Relaxed structures from a DFT study of P substituting for Al at the (101)[010] symmetric tilt grain boundary in θ-CuAl2

They can include metastable forms and reference structures, such as a clean host or a free molecule. Learned potentials proposed many of the starting structures, and made any amorphous part.

A periodic cell (Al111Cu56P), relaxed in r2SCAN with the first 28 atoms held:
168
Lattice="9.0021 -3.8423 0 6.0014 7.6847 0 0 0 26.5595" pbc="T T T"
Cu 6.043 -1.487 0
Al 4.078 0.1 0
Al 10.079 0.101 0
Al 1.006 0.968 0
Al 7.007 0.969 0
Cu 3.042 2.355 0
Cu 9.043 2.356 0
Al 7.079 3.943 0
Al 13.08 3.943 0
Al 4.006 4.811 0
Al 10.007 4.811 0
Cu 6.042 6.198 0
Al 8.067 -1.391 1.569
Al 5.066 2.451 1.569
Al 11.068 2.452 1.569
Al 8.067 6.294 1.569
Cu 8.968 -3.787 1.955
Cu 5.968 0.055 1.955
Cu 11.969 0.055 1.955
Cu 8.968 3.897 1.955
Cu 8.968 -3.787 24.604
Cu 5.968 0.055 24.604
Cu 11.969 0.055 24.604
Cu 8.968 3.897 24.604
Al 8.067 -1.391 24.991
Al 5.066 2.451 24.991
Al 11.068 2.452 24.991
Al 8.067 6.294 24.991
Al 2.105 1.583 2.362
Al 8.101 1.583 2.363
Al 5.102 5.428 2.365
Al 11.105 5.427 2.366
Al 3.972 0.067 3.503
Al 9.965 0.077 3.504
Al 6.965 3.916 3.506
Al 12.969 3.916 3.508
Cu 9.007 -2.265 3.819
Cu 6.005 1.58 3.817
Cu 12.004 1.583 3.816
Cu 9.002 5.417 3.81
Al 6.96 -0.763 4.176
Al 3.969 3.083 4.163
Al 9.956 3.072 4.176
Al 6.96 6.913 4.174
Al 2.081 1.565 5.321
Al 8.046 1.577 5.385
Al 5.048 5.418 5.373
Al 11.055 5.424 5.365
Cu 3.006 -0.788 5.696
Cu 8.995 -0.765 5.698
Cu 5.996 3.064 5.7
Cu 11.999 3.072 5.706
Al 8.048 -3.123 6.037
Al 5.052 0.72 6.042
Al 11.048 0.73 6.046
Al 8.047 4.558 6.043
Al 3.943 3.055 7.244
Al 6.974 6.895 7.237
Al 6.95 -0.746 7.266
Al 9.946 3.066 7.251
Cu 3.019 0.727 7.569
Cu 9.003 0.723 7.605
Cu 5.998 4.545 7.583
Cu 11.987 4.586 7.576
Al 10.012 -1.629 7.773
Al 3.968 -1.618 7.915
Al 6.94 2.203 7.93
Al 12.959 2.191 7.883
Al 7.96 -3.217 9.045
Al 11.072 0.791 9.123
Al 8.049 4.556 9.105
Al 5.003 0.731 9.156
Cu 6.02 -1.606 9.493
Cu 2.928 2.24 9.52
Cu 9 2.215 9.509
Cu 6.024 6.064 9.468
Al 2.113 -0.198 9.748
Al 8.035 -0.077 9.834
Al 5.029 3.742 9.78
Al 11.022 3.75 9.787
P 9.652 -1.859 10.184
Al 12.94 2.277 10.9
Al 3.949 -1.614 10.966
Al 6.902 2.246 10.956
Cu 0.059 0.024 11.32
Cu 3.108 3.842 11.348
Cu 6.063 -0.072 11.37
Cu 9.022 3.802 11.35
Al 6.966 5.296 11.718
Al 6.842 -2.49 11.8
Al 3.945 1.444 11.763
Al 9.983 1.476 11.757
Al 10.821 -0.915 13.132
Al 4.913 -0.872 13.324
Al 7.932 -0.086 13.313
Cu 5.959 1.507 13.317
Cu 11.984 1.528 13.293
Al 7.977 2.914 13.312
Al 14.012 2.915 13.284
Al 4.928 3.773 13.33
Al 10.888 3.763 13.338
Cu 8.939 5.358 13.318
Cu 8.883 -2.374 13.362
Al 1.901 -0.058 13.351
Al 6.888 -2.46 14.893
Al 3.918 1.407 14.863
Al 9.93 1.418 14.858
Al 6.916 5.244 14.869
Cu 2.993 3.771 15.184
Cu 6.045 -0.046 15.266
Cu 9.023 3.812 15.268
Cu 6.015 7.627 15.287
Al 9.925 -1.584 15.612
Al 12.901 2.242 15.646
Al 3.911 -1.579 15.686
Al 6.905 2.263 15.681
Al 2.032 -0.076 16.797
Al 8.055 -0.09 16.793
Al 5.017 3.765 16.777
Al 11.041 3.764 16.799
Cu 6.008 -1.581 17.123
Cu 2.997 2.265 17.091
Cu 9.005 2.259 17.107
Cu 5.995 6.09 17.116
Al 11.043 0.759 17.442
Al 8.042 -3.08 17.485
Al 5.034 0.765 17.47
Al 8.042 4.605 17.485
Al 3.959 -1.582 18.663
Al 9.963 -1.582 18.65
Al 12.95 2.247 18.66
Al 6.96 2.252 18.662
Cu 2.992 0.763 18.988
Cu 9.006 0.759 18.988
Cu 5.994 4.596 18.99
Cu 11.999 4.597 18.996
Al 6.961 -0.742 19.337
Al 3.953 3.1 19.324
Al 9.954 3.099 19.336
Al 6.953 6.939 19.34
Al 8.039 -3.09 20.525
Al 5.038 0.754 20.521
Al 11.045 0.752 20.521
Al 8.037 4.595 20.526
Cu 2.996 -0.747 20.867
Cu 9.002 -0.748 20.865
Cu 5.995 3.093 20.865
Cu 11.997 3.093 20.869
Al 2.039 1.598 21.195
Al 8.04 1.597 21.195
Al 5.037 5.437 21.197
Al 11.04 5.44 21.201
Al 6.958 -0.751 22.385
Al 3.956 3.089 22.387
Al 9.956 3.089 22.388
Al 6.956 6.933 22.385
Cu 8.997 -2.248 22.749
Cu 5.997 1.593 22.749
Cu 11.997 1.593 22.75
Cu 8.995 5.437 22.751
Al 3.963 0.087 23.061
Al 9.965 0.086 23.061
Al 6.963 3.925 23.061
Al 12.964 3.927 23.064
Al 2.094 1.59 24.196
Al 8.096 1.59 24.195
Al 5.096 5.431 24.195
Al 11.097 5.432 24.194

A periodic cell (Al111Cu56P), relaxed in r2SCAN with the first 28 atoms held:
168
Lattice="9.0021 -3.8423 0 6.0014 7.6847 0 0 0 26.5595" pbc="T T T"
Cu 6.043 -1.487 0
Al 4.078 0.1 0
Al 10.079 0.101 0
Al 1.006 0.968 0
Al 7.007 0.969 0
Cu 3.042 2.355 0
Cu 9.043 2.356 0
Al 7.079 3.943 0
Al 13.08 3.943 0
Al 4.006 4.811 0
Al 10.007 4.811 0
Cu 6.042 6.198 0
Al 8.067 -1.391 1.569
Al 5.066 2.451 1.569
Al 11.068 2.452 1.569
Al 8.067 6.294 1.569
Cu 8.968 -3.787 1.955
Cu 5.968 0.055 1.955
Cu 11.969 0.055 1.955
Cu 8.968 3.897 1.955
Cu 8.968 -3.787 24.604
Cu 5.968 0.055 24.604
Cu 11.969 0.055 24.604
Cu 8.968 3.897 24.604
Al 8.067 -1.391 24.991
Al 5.066 2.451 24.991
Al 11.068 2.452 24.991
Al 8.067 6.294 24.991
Al 2.098 1.587 2.366
Al 8.108 1.585 2.364
Al 5.104 5.428 2.364
Al 11.105 5.428 2.364
Al 3.967 0.08 3.497
Al 9.968 0.078 3.509
Al 6.97 3.922 3.502
Al 12.97 3.922 3.505
Cu 9.003 -2.259 3.813
Cu 6.009 1.588 3.803
Cu 12.008 1.584 3.811
Cu 9.005 5.425 3.809
Al 6.965 -0.759 4.174
Al 3.964 3.078 4.175
Al 9.961 3.078 4.171
Al 6.963 6.923 4.168
Al 2.055 1.585 5.361
Al 8.064 1.575 5.365
Al 5.053 5.421 5.364
Al 11.052 5.424 5.358
Cu 3.008 -0.769 5.687
Cu 9.011 -0.768 5.703
Cu 6.022 3.071 5.692
Cu 12.007 3.078 5.691
Al 8.061 -3.11 6.046
Al 5.052 0.733 6.016
Al 11.054 0.732 6.036
Al 8.069 4.568 6.038
Al 6.959 -0.768 7.213
Al 3.979 3.077 7.206
Al 9.97 3.064 7.243
Al 6.978 6.899 7.224
Cu 3.019 0.731 7.565
Cu 9.025 0.72 7.598
Cu 6.019 4.578 7.564
Cu 12.005 4.577 7.565
Al 3.959 -1.61 7.91
Al 9.983 -1.632 7.9
Al 6.983 2.237 7.899
Al 12.983 2.243 7.892
Al 5.077 0.728 9.049
Al 8.069 -3.126 9.068
Al 11.094 0.756 9.066
Al 8.047 4.593 9.105
Cu 3.041 2.258 9.414
Cu 6.038 -1.622 9.459
Cu 9.007 2.232 9.477
Cu 6.002 6.067 9.467
Al 8.058 -0.142 9.748
Al 2.01 -0.036 9.769
Al 5.038 3.74 9.755
Al 11.034 3.744 9.763
Al 3.903 -1.589 10.901
Al 6.908 2.228 10.913
Al 12.9 2.222 10.921
Cu 6.029 -0.086 11.303
Cu 2.989 3.756 11.309
Cu 9.01 3.805 11.326
Cu 6.018 7.613 11.309
P 9.442 -0.758 11.634
Al 3.995 1.36 11.596
Al 6.842 -2.581 11.69
Al 10.074 1.605 11.738
Al 6.917 5.203 11.708
Al 1.9 -0.171 13.219
Al 2.246 2.56 13.247
Cu 8.947 -2.357 13.266
Al 5.058 -1.007 13.283
Cu 5.991 1.45 13.265
Cu 12.008 1.469 13.303
Al 14.044 2.847 13.28
Al 8.007 2.893 13.311
Al 4.963 3.714 13.327
Cu 8.988 5.33 13.289
Al 10.944 3.744 13.456
Al 7.987 -0.015 13.555
Al 6.966 -2.447 14.895
Al 9.958 1.42 14.89
Al 6.953 5.251 14.87
Al 4.037 1.383 14.95
Cu 3.022 3.755 15.214
Cu 6.043 7.647 15.241
Cu 6.035 -0.062 15.274
Cu 9.02 3.822 15.279
Al 9.901 -1.552 15.626
Al 12.902 2.258 15.634
Al 3.906 -1.564 15.655
Al 6.902 2.266 15.677
Al 2.025 -0.069 16.797
Al 8.038 -0.069 16.809
Al 5.025 3.768 16.794
Al 11.039 3.763 16.788
Cu 6.008 -1.59 17.117
Cu 2.996 2.258 17.112
Cu 9 2.263 17.115
Cu 5.992 6.098 17.102
Al 8.051 -3.081 17.466
Al 5.054 0.755 17.515
Al 11.035 0.751 17.452
Al 8.041 4.621 17.481
Al 12.951 2.251 18.646
Al 3.96 -1.586 18.665
Al 9.959 -1.585 18.661
Al 6.965 2.259 18.668
Cu 2.996 0.756 18.995
Cu 9.005 0.759 19
Cu 5.991 4.6 18.993
Cu 12.004 4.596 18.99
Al 6.962 -0.746 19.34
Al 3.954 3.096 19.337
Al 9.957 3.099 19.335
Al 6.954 6.94 19.33
Al 8.043 -3.092 20.525
Al 5.042 0.744 20.527
Al 11.043 0.751 20.526
Al 8.04 4.594 20.523
Cu 2.992 -0.752 20.872
Cu 9.002 -0.752 20.87
Cu 6 3.093 20.87
Cu 11.999 3.092 20.864
Al 2.042 1.595 21.201
Al 8.042 1.593 21.202
Al 5.037 5.438 21.196
Al 11.042 5.439 21.198
Al 6.956 -0.756 22.388
Al 3.956 3.088 22.389
Al 9.959 3.089 22.388
Al 6.955 6.929 22.389
Cu 11.999 1.592 22.749
Cu 8.998 -2.25 22.752
Cu 5.997 1.591 22.751
Cu 8.998 5.434 22.753
Al 3.965 0.083 23.062
Al 9.964 0.086 23.063
Al 6.963 3.926 23.064
Al 12.965 3.926 23.058
Al 2.096 1.59 24.196
Al 8.096 1.589 24.196
Al 5.096 5.431 24.193
Al 11.101 5.431 24.198

A periodic cell (Al111Cu56P), relaxed in r2SCAN with the first 28 atoms held:
168
Lattice="9.0021 -3.8423 0 6.0014 7.6847 0 0 0 26.5595" pbc="T T T"
Cu 6.043 -1.487 0
Al 4.078 0.1 0
Al 10.079 0.101 0
Al 1.006 0.968 0
Al 7.007 0.969 0
Cu 3.042 2.355 0
Cu 9.043 2.356 0
Al 7.079 3.943 0
Al 13.08 3.943 0
Al 4.006 4.811 0
Al 10.007 4.811 0
Cu 6.042 6.198 0
Al 8.067 -1.391 1.569
Al 5.066 2.451 1.569
Al 11.068 2.452 1.569
Al 8.067 6.294 1.569
Cu 8.968 -3.787 1.955
Cu 5.968 0.055 1.955
Cu 11.969 0.055 1.955
Cu 8.968 3.897 1.955
Cu 8.968 -3.787 24.604
Cu 5.968 0.055 24.604
Cu 11.969 0.055 24.604
Cu 8.968 3.897 24.604
Al 8.067 -1.391 24.991
Al 5.066 2.451 24.991
Al 11.068 2.452 24.991
Al 8.067 6.294 24.991
Al 2.1 1.585 2.368
Al 8.102 1.586 2.369
Al 5.102 5.426 2.37
Al 11.102 5.427 2.367
Al 3.961 0.069 3.51
Al 9.964 0.076 3.511
Al 6.965 3.913 3.507
Al 12.965 3.912 3.5
Cu 8.997 -2.258 3.81
Cu 5.996 1.582 3.813
Cu 12.002 1.579 3.814
Cu 8.999 5.413 3.818
Al 6.951 -0.769 4.184
Al 3.949 3.071 4.178
Al 9.955 3.067 4.169
Al 6.953 6.918 4.171
Al 2.046 1.571 5.365
Al 8.049 1.57 5.368
Al 5.038 5.418 5.373
Al 11.05 5.422 5.382
Cu 2.986 -0.789 5.704
Cu 8.994 -0.774 5.706
Cu 6.002 3.064 5.703
Cu 11.99 3.072 5.701
Al 8.025 -3.117 6.023
Al 5.046 0.709 6.026
Al 11.055 0.721 6.039
Al 8.058 4.551 6.061
Al 3.965 3.059 7.237
Al 6.946 6.928 7.238
Al 6.966 -0.767 7.284
Al 9.957 3.043 7.267
Cu 3.014 0.724 7.572
Cu 9.018 0.727 7.578
Cu 6.007 4.573 7.572
Cu 11.986 4.57 7.594
Al 3.941 -1.638 7.927
Al 9.965 -1.639 7.877
Al 6.956 2.211 7.898
Al 12.979 2.241 7.9
Al 8.051 -3.126 9.068
Al 5.03 0.712 9.103
Al 11.088 0.755 9.064
Al 8.036 4.543 9.123
Cu 6.001 -1.637 9.486
Cu 2.982 2.24 9.465
Cu 8.963 2.161 9.516
Cu 6.018 6.071 9.466
Al 2.057 -0.109 9.77
Al 11.012 3.72 9.797
Al 4.998 3.769 9.75
P 8.315 0.187 10.683
Al 3.931 -1.596 10.929
Al 9.893 -1.607 10.858
Al 12.924 2.245 10.916
Al 6.837 2.338 10.959
Cu 6.101 -0.067 11.319
Cu 3.024 3.788 11.324
Cu 9.03 3.808 11.347
Cu 6.041 7.642 11.311
Al 6.869 -2.566 11.734
Al 3.984 1.406 11.704
Al 6.969 5.274 11.725
Al 10.042 1.538 11.81
Cu 8.965 -2.349 13.272
Al 11.018 -0.986 13.274
Al 5.037 -0.942 13.291
Al 1.941 -0.078 13.299
Al 8.004 -0.048 13.322
Cu 5.979 1.497 13.314
Cu 12.002 1.487 13.313
Al 7.986 2.932 13.312
Al 14.042 2.867 13.287
Al 4.946 3.748 13.277
Cu 8.993 5.368 13.299
Al 10.939 3.762 13.414
Al 6.97 -2.428 14.865
Al 3.961 1.406 14.873
Al 9.929 1.383 14.851
Al 6.968 5.262 14.872
Cu 3.049 3.786 15.248
Cu 6.047 7.652 15.249
Cu 6.057 -0.036 15.261
Cu 9.05 3.817 15.265
Al 3.929 -1.563 15.657
Al 9.926 -1.575 15.657
Al 6.916 2.277 15.681
Al 12.922 2.268 15.652
Al 2.054 -0.065 16.797
Al 8.061 -0.073 16.797
Al 5.047 3.778 16.799
Al 11.059 3.779 16.789
Cu 6.023 -1.574 17.107
Cu 3.025 2.262 17.112
Cu 9.024 2.264 17.101
Cu 6.022 6.11 17.104
Al 8.06 -3.075 17.471
Al 5.06 0.769 17.483
Al 11.06 0.764 17.459
Al 8.062 4.615 17.477
Al 3.976 -1.577 18.659
Al 9.978 -1.581 18.658
Al 6.981 2.265 18.66
Al 12.976 2.264 18.659
Cu 3.015 0.763 18.995
Cu 9.02 0.764 18.988
Cu 6.014 4.61 18.991
Cu 12.015 4.607 18.989
Al 6.974 -0.736 19.332
Al 3.973 3.104 19.334
Al 9.97 3.109 19.331
Al 6.97 6.949 19.335
Al 8.051 -3.085 20.525
Al 5.056 0.751 20.524
Al 11.057 0.755 20.521
Al 8.053 4.597 20.524
Cu 3.006 -0.746 20.869
Cu 9.013 -0.746 20.866
Cu 6.009 3.097 20.866
Cu 12.007 3.098 20.866
Al 2.049 1.598 21.2
Al 8.049 1.598 21.194
Al 5.045 5.441 21.196
Al 11.05 5.443 21.197
Al 6.966 -0.747 22.386
Al 3.964 3.093 22.386
Al 9.963 3.094 22.386
Al 6.962 6.936 22.385
Cu 6.002 1.596 22.75
Cu 12.003 1.595 22.75
Cu 9.002 -2.245 22.752
Cu 9.002 5.439 22.754
Al 3.968 0.089 23.062
Al 9.969 0.088 23.061
Al 6.965 3.932 23.063
Al 12.969 3.929 23.061
Al 2.099 1.59 24.197
Al 8.099 1.59 24.195
Al 5.099 5.431 24.197
Al 11.103 5.43 24.196

A slab (Al111Cu56P), relaxed in r2SCAN with the first 28 atoms held:
168
Lattice="9.0021 -3.8423 0 6.0014 7.6847 0 0 0 38.04" pbc="T T F"
Cu 5.957 0.001 16.125
Cu 11.958 0.001 16.125
Cu 8.958 3.843 16.125
Cu 14.96 3.843 16.125
Al 8.061 -1.443 16.526
Al 5.061 2.399 16.526
Al 11.062 2.399 16.526
Al 8.061 6.241 16.526
Cu 6.03 -1.553 18.077
Al 4.078 0.04 18.078
Al 10.079 0.041 18.078
Al 1.004 0.894 18.084
Al 7.005 0.895 18.084
Cu 3.03 2.289 18.077
Cu 9.031 2.29 18.077
Al 7.079 3.883 18.078
Al 13.08 3.883 18.078
Al 4.005 4.737 18.084
Al 10.006 4.737 18.084
Cu 6.03 6.132 18.077
Al 8.042 -1.456 19.645
Al 5.041 2.386 19.645
Al 11.043 2.386 19.645
Al 8.042 6.228 19.645
Cu 5.951 -0.002 20.035
Cu 11.953 -0.001 20.035
Cu 8.952 3.841 20.035
Cu 14.954 3.84 20.035
Al 7.315 -2.094 6.499
Al 4.313 1.747 6.498
Al 10.316 1.749 6.497
Al 7.316 5.592 6.496
Cu 5.969 -0.023 6.763
Cu 11.97 -0.023 6.761
Cu 8.97 3.82 6.761
Cu 14.972 3.82 6.76
Al 3.99 -1.565 7.145
Al 9.993 -1.565 7.143
Al 6.992 2.277 7.145
Al 12.994 2.278 7.143
Al 2.008 -0.075 8.304
Al 8.011 -0.076 8.305
Al 5.01 3.767 8.303
Al 11.012 3.766 8.304
Cu 5.997 -1.617 8.653
Cu 2.996 2.226 8.653
Cu 8.998 2.225 8.653
Cu 5.997 6.068 8.652
Al 8.016 -3.142 9.006
Al 5.014 0.702 9.007
Al 11.016 0.701 9.006
Al 8.014 4.544 9.005
Al 3.954 -1.641 10.179
Al 9.957 -1.641 10.179
Al 6.956 2.201 10.18
Al 12.957 2.201 10.179
Cu 2.979 0.694 10.528
Cu 8.981 0.693 10.528
Cu 5.98 4.536 10.528
Cu 11.982 4.536 10.529
Al 6.944 -0.8 10.856
Al 3.944 3.042 10.854
Al 9.946 3.042 10.856
Al 6.944 6.884 10.854
Al 8.028 -3.154 12.045
Al 5.026 0.689 12.045
Al 11.028 0.688 12.045
Al 8.026 4.531 12.044
Cu 2.983 -0.81 12.395
Cu 8.985 -0.81 12.396
Cu 5.984 3.032 12.396
Cu 11.985 3.032 12.397
Al 2.025 1.539 12.721
Al 8.026 1.539 12.721
Al 5.026 5.382 12.721
Al 11.026 5.382 12.72
Al 6.941 -0.813 13.909
Al 3.939 3.03 13.909
Al 9.941 3.029 13.909
Al 6.94 6.872 13.908
Cu 8.983 -2.308 14.27
Cu 5.982 1.534 14.27
Cu 11.984 1.533 14.27
Cu 8.982 5.376 14.27
Al 3.949 0.022 14.589
Al 9.951 0.021 14.591
Al 6.95 3.865 14.592
Al 12.952 3.863 14.592
Al 2.083 1.532 15.72
Al 8.084 1.533 15.72
Al 5.083 5.375 15.72
Al 11.084 5.375 15.719
Al 2.08 1.532 20.448
Al 5.079 5.374 20.449
Al 8.079 1.533 20.451
Al 11.079 5.377 20.453
Al 3.943 0.03 21.582
Al 9.946 0.025 21.57
Al 6.945 3.873 21.58
Al 12.948 3.868 21.575
Cu 8.984 -2.311 21.889
Cu 5.98 1.533 21.897
Cu 11.981 1.532 21.891
Cu 8.98 5.379 21.895
Al 6.941 -0.815 22.245
Al 3.939 3.029 22.245
Al 9.94 3.033 22.252
Al 6.944 6.876 22.252
Al 2.032 1.536 23.443
Al 8.029 1.535 23.435
Al 5.03 5.372 23.439
Al 11.031 5.376 23.434
Cu 2.985 -0.811 23.786
Cu 8.983 -0.814 23.766
Cu 5.977 3.029 23.778
Cu 11.986 3.021 23.774
Al 8.031 -3.159 24.114
Al 5.023 0.693 24.13
Al 11.038 0.675 24.117
Al 8.026 4.53 24.118
Al 6.95 -0.81 25.305
Al 3.94 3.035 25.332
Al 9.948 3.032 25.302
Al 6.941 6.872 25.309
Cu 8.988 0.689 25.629
Cu 5.988 4.532 25.644
Cu 11.986 4.53 25.627
Cu 2.979 0.695 25.661
Al 3.954 -1.654 25.998
Al 9.946 -1.658 25.981
Al 6.951 2.189 25.989
Al 12.943 2.18 26.001
Al 8.041 -3.15 27.161
Al 5.039 0.701 27.167
Al 11.033 0.671 27.174
Al 8.036 4.541 27.176
Cu 6.014 -1.652 27.501
Cu 9.003 2.187 27.498
Cu 5.994 6.036 27.516
Cu 2.999 2.191 27.554
Al 8.067 -0.18 27.839
Al 11.049 3.703 27.831
Al 2.036 -0.165 27.852
Al 5.035 3.694 27.853
Al 3.988 -1.641 29.035
Al 6.984 2.201 29.043
Al 9.985 -1.624 29.053
Al 12.982 2.224 29.057
Cu 6.007 -0.107 29.356
Cu 3.001 3.723 29.436
Cu 9.009 3.719 29.383
Cu 6.011 7.575 29.404
Al 10.051 1.504 29.644
Al 7.015 -2.396 29.717
Al 7.018 5.267 29.725
Al 4.022 1.421 29.763
Al 2.062 -0.132 30.825
Al 5.074 3.784 30.824
Al 11.03 3.814 30.88
Al 7.894 -0.038 30.963
Cu 9.073 -2.324 31.273
P 10.285 -0.267 31.299
Cu 6.039 1.489 31.304
Cu 12.029 1.493 31.29
Cu 9.06 5.304 31.286
Al 4.722 -0.61 31.551
Al 7.685 3.279 31.562
Al 13.674 3.318 31.565

A slab (Al111Cu56P), relaxed in r2SCAN with the first 28 atoms held:
168
Lattice="9.0021 -3.8423 0 6.0014 7.6847 0 0 0 38.04" pbc="T T F"
Cu 5.957 0.001 16.125
Cu 11.958 0.001 16.125
Cu 8.958 3.843 16.125
Cu 14.96 3.843 16.125
Al 8.061 -1.443 16.526
Al 5.061 2.399 16.526
Al 11.062 2.399 16.526
Al 8.061 6.241 16.526
Cu 6.03 -1.553 18.077
Al 4.078 0.04 18.078
Al 10.079 0.041 18.078
Al 1.004 0.894 18.084
Al 7.005 0.895 18.084
Cu 3.03 2.289 18.077
Cu 9.031 2.29 18.077
Al 7.079 3.883 18.078
Al 13.08 3.883 18.078
Al 4.005 4.737 18.084
Al 10.006 4.737 18.084
Cu 6.03 6.132 18.077
Al 8.042 -1.456 19.645
Al 5.041 2.386 19.645
Al 11.043 2.386 19.645
Al 8.042 6.228 19.645
Cu 5.951 -0.002 20.035
Cu 11.953 -0.001 20.035
Cu 8.952 3.841 20.035
Cu 14.954 3.84 20.035
Al 6.738 -2.586 6.513
Al 4.46 1.752 6.496
Al 10.438 1.921 6.45
Al 7.362 5.673 6.497
Cu 11.891 -0.055 6.713
Cu 8.969 -3.726 6.755
Cu 6.07 -0.102 6.799
Cu 8.973 3.866 6.771
Al 4.015 -1.524 7.143
Al 13.045 2.311 7.098
P 10.053 -1.633 7.187
Al 7.043 2.196 7.187
Al 8.219 -0.285 8.196
Al 2.013 -0.011 8.277
Al 5.025 3.783 8.252
Al 11.025 3.767 8.39
Cu 9.044 2.181 8.601
Cu 2.993 2.259 8.608
Cu 6.016 6.092 8.608
Cu 6.039 -1.606 8.711
Al 5.013 0.692 9.007
Al 11.087 0.767 9.006
Al 8.025 4.536 8.989
Al 7.996 -3.16 9.067
Al 3.958 -1.65 10.189
Al 9.968 -1.632 10.179
Al 6.988 2.202 10.162
Al 12.987 2.219 10.212
Cu 2.976 0.712 10.508
Cu 9.016 0.674 10.482
Cu 5.986 4.537 10.497
Cu 11.974 4.535 10.585
Al 3.935 3.066 10.823
Al 6.934 6.91 10.829
Al 6.996 -0.805 10.854
Al 9.948 3.026 10.878
Al 5.024 0.691 12.022
Al 8.023 4.532 12.02
Al 8.027 -3.161 12.073
Al 11.045 0.688 12.055
Cu 2.971 -0.804 12.379
Cu 9.002 -0.802 12.402
Cu 5.989 3.029 12.374
Cu 11.985 3.028 12.434
Al 2.039 1.546 12.731
Al 8.034 1.534 12.689
Al 5.03 5.371 12.717
Al 11.018 5.386 12.74
Al 6.946 -0.81 13.901
Al 3.955 3.034 13.915
Al 9.935 3.022 13.919
Al 6.935 6.874 13.907
Cu 8.986 -2.303 14.278
Cu 5.986 1.53 14.255
Cu 11.989 1.528 14.284
Cu 8.974 5.377 14.26
Al 3.949 0.024 14.576
Al 9.953 0.024 14.599
Al 6.952 3.859 14.579
Al 12.952 3.867 14.608
Al 2.088 1.532 15.719
Al 8.082 1.533 15.721
Al 5.091 5.369 15.721
Al 11.078 5.378 15.717
Al 2.079 1.534 20.449
Al 8.081 1.534 20.449
Al 5.081 5.375 20.448
Al 11.081 5.377 20.45
Al 3.945 0.029 21.575
Al 9.949 0.029 21.575
Al 6.947 3.871 21.575
Al 12.949 3.87 21.573
Cu 8.984 -2.309 21.894
Cu 5.983 1.534 21.892
Cu 11.986 1.534 21.892
Cu 8.985 5.375 21.894
Al 6.945 -0.811 22.247
Al 3.944 3.032 22.249
Al 9.946 3.03 22.248
Al 6.946 6.872 22.248
Al 2.037 1.532 23.432
Al 8.037 1.531 23.431
Al 5.039 5.375 23.433
Al 11.039 5.374 23.432
Cu 2.99 -0.814 23.774
Cu 8.991 -0.814 23.773
Cu 5.991 3.028 23.774
Cu 11.992 3.028 23.773
Al 8.039 -3.157 24.122
Al 5.038 0.685 24.12
Al 11.039 0.685 24.119
Al 8.038 4.528 24.12
Al 6.953 -0.808 25.31
Al 3.952 3.034 25.309
Al 9.954 3.034 25.308
Al 6.953 6.876 25.31
Cu 2.992 0.69 25.637
Cu 8.993 0.689 25.637
Cu 5.992 4.532 25.638
Cu 11.993 4.532 25.637
Al 3.956 -1.653 25.985
Al 9.958 -1.654 25.985
Al 6.957 2.189 25.985
Al 12.959 2.189 25.985
Al 8.045 -3.148 27.165
Al 5.045 0.695 27.165
Al 11.047 0.695 27.165
Al 8.046 4.538 27.165
Cu 6.007 -1.656 27.506
Cu 3.007 2.187 27.505
Cu 9.008 2.186 27.504
Cu 6.008 6.029 27.506
Al 2.04 -0.156 27.848
Al 8.041 -0.156 27.848
Al 5.04 3.687 27.848
Al 11.042 3.686 27.847
Al 3.98 -1.655 29.031
Al 9.982 -1.654 29.032
Al 6.981 2.187 29.03
Al 12.983 2.188 29.032
Cu 5.996 -0.126 29.371
Cu 2.996 3.717 29.37
Cu 8.998 3.716 29.369
Cu 5.996 7.559 29.371
Al 6.98 -2.431 29.731
Al 3.978 1.412 29.729
Al 9.981 1.411 29.729
Al 6.98 5.254 29.73
Al 2 -0.081 30.884
Al 8.003 -0.082 30.882
Al 5.001 3.761 30.883
Al 11.003 3.76 30.882
Cu 9.025 -2.379 31.266
Cu 6.024 1.463 31.265
Cu 12.026 1.462 31.266
Cu 9.025 5.305 31.265
Al 4.678 -0.602 31.531
Al 10.683 -0.606 31.531
Al 7.684 3.236 31.529
Al 13.681 3.239 31.532
